Relaxed structures: Ba4SbBiO

In Ba4SbBiO, every Sb atom was replaced by P or As. Each began in the structure of Ba4SbBiO, and the atoms and the lattice relaxed within its symmetry.

Ba4SbBiO (I4mm), relaxed in r2SCAN:
{"group": "I4mm", "cell": {"a": 5.268, "c": 18.857}, "sites": [["Ba", "2a", 0, 0, 0.653], ["Ba", "2a", 0, 0, 0.9996], ["Ba", "4b", 0, 0.5, 0.3381], ["Bi", "2a", 0, 0, 0.1978], ["O", "2a", 0, 0, 0.8587], ["Sb", "2a", 0, 0, 0.4709]]}

Ba4SbBiO (I4mm), relaxed in r2SCAN+rVV10:
{"group": "I4mm", "cell": {"a": 5.238, "c": 18.701}, "sites": [["Ba", "2a", 0, 0, 0.0002], ["Ba", "2a", 0, 0, 0.6541], ["Ba", "4b", 0, 0.5, 0.3377], ["Bi", "2a", 0, 0, 0.1975], ["O", "2a", 0, 0, 0.8577], ["Sb", "2a", 0, 0, 0.4712]]}

Ba4PBiO (I4mm), relaxed in r2SCAN:
{"group": "I4mm", "cell": {"a": 5.179, "c": 18.373}, "sites": [["Ba", "2a", 0, 0, 0.0022], ["Ba", "2a", 0, 0, 0.6414], ["Ba", "4b", 0, 0.5, 0.3426], ["Bi", "2a", 0, 0, 0.1969], ["O", "2a", 0, 0, 0.8642], ["P", "2a", 0, 0, 0.4662]]}

Ba4PBiO (I4mm), relaxed in r2SCAN+rVV10:
{"group": "I4mm", "cell": {"a": 5.148, "c": 18.261}, "sites": [["Ba", "2a", 0, 0, 0.0024], ["Ba", "2a", 0, 0, 0.6421], ["Ba", "4b", 0, 0.5, 0.3423], ["Bi", "2a", 0, 0, 0.1969], ["O", "2a", 0, 0, 0.8635], ["P", "2a", 0, 0, 0.4664]]}

Ba4AsBiO (I4mm), relaxed in PBEsol:
{"group": "I4mm", "cell": {"a": 5.126, "c": 18.287}, "sites": [["As", "2a", 0, 0, 0.4669], ["Ba", "2a", 0, 0, 0.0019], ["Ba", "2a", 0, 0, 0.644], ["Ba", "4b", 0, 0.5, 0.3412], ["Bi", "2a", 0, 0, 0.197], ["O", "2a", 0, 0, 0.8639]]}

Ba4AsBiO (I4mm), relaxed in r2SCAN+rVV10:
{"group": "I4mm", "cell": {"a": 5.169, "c": 18.383}, "sites": [["As", "2a", 0, 0, 0.4677], ["Ba", "2a", 0, 0, 0.0018], ["Ba", "2a", 0, 0, 0.6452], ["Ba", "4b", 0, 0.5, 0.341], ["Bi", "2a", 0, 0, 0.197], ["O", "2a", 0, 0, 0.8623]]}

Ba4AsBiO (I4mm), held on the lattice of Ba4SbBiO, relaxed in r2SCAN:
{"group": "I4mm", "cell": {"a": 5.268, "c": 18.856}, "sites": [["As", "2a", 0, 0, 0.4666], ["Ba", "2a", 0, 0, 0.0002], ["Ba", "2a", 0, 0, 0.6431], ["Ba", "4b", 0, 0.5, 0.3421], ["Bi", "2a", 0, 0, 0.1975], ["O", "2a", 0, 0, 0.8645]]}

Ba4AsBiO (I4mm), held on the lattice of Ba4SbBiO, relaxed in PBEsol:
{"group": "I4mm", "cell": {"a": 5.189, "c": 18.621}, "sites": [["As", "2a", 0, 0, 0.4661], ["Ba", "2a", 0, 0, 0.0006], ["Ba", "2a", 0, 0, 0.6427], ["Ba", "4b", 0, 0.5, 0.342], ["Bi", "2a", 0, 0, 0.1974], ["O", "2a", 0, 0, 0.8653]]}

Ba4AsBiO (I4mm), held on the lattice of Ba4SbBiO, relaxed in r2SCAN+rVV10:
{"group": "I4mm", "cell": {"a": 5.238, "c": 18.702}, "sites": [["As", "2a", 0, 0, 0.4669], ["Ba", "2a", 0, 0, 0.0007], ["Ba", "2a", 0, 0, 0.6439], ["Ba", "4b", 0, 0.5, 0.3418], ["Bi", "2a", 0, 0, 0.1974], ["O", "2a", 0, 0, 0.8637]]}
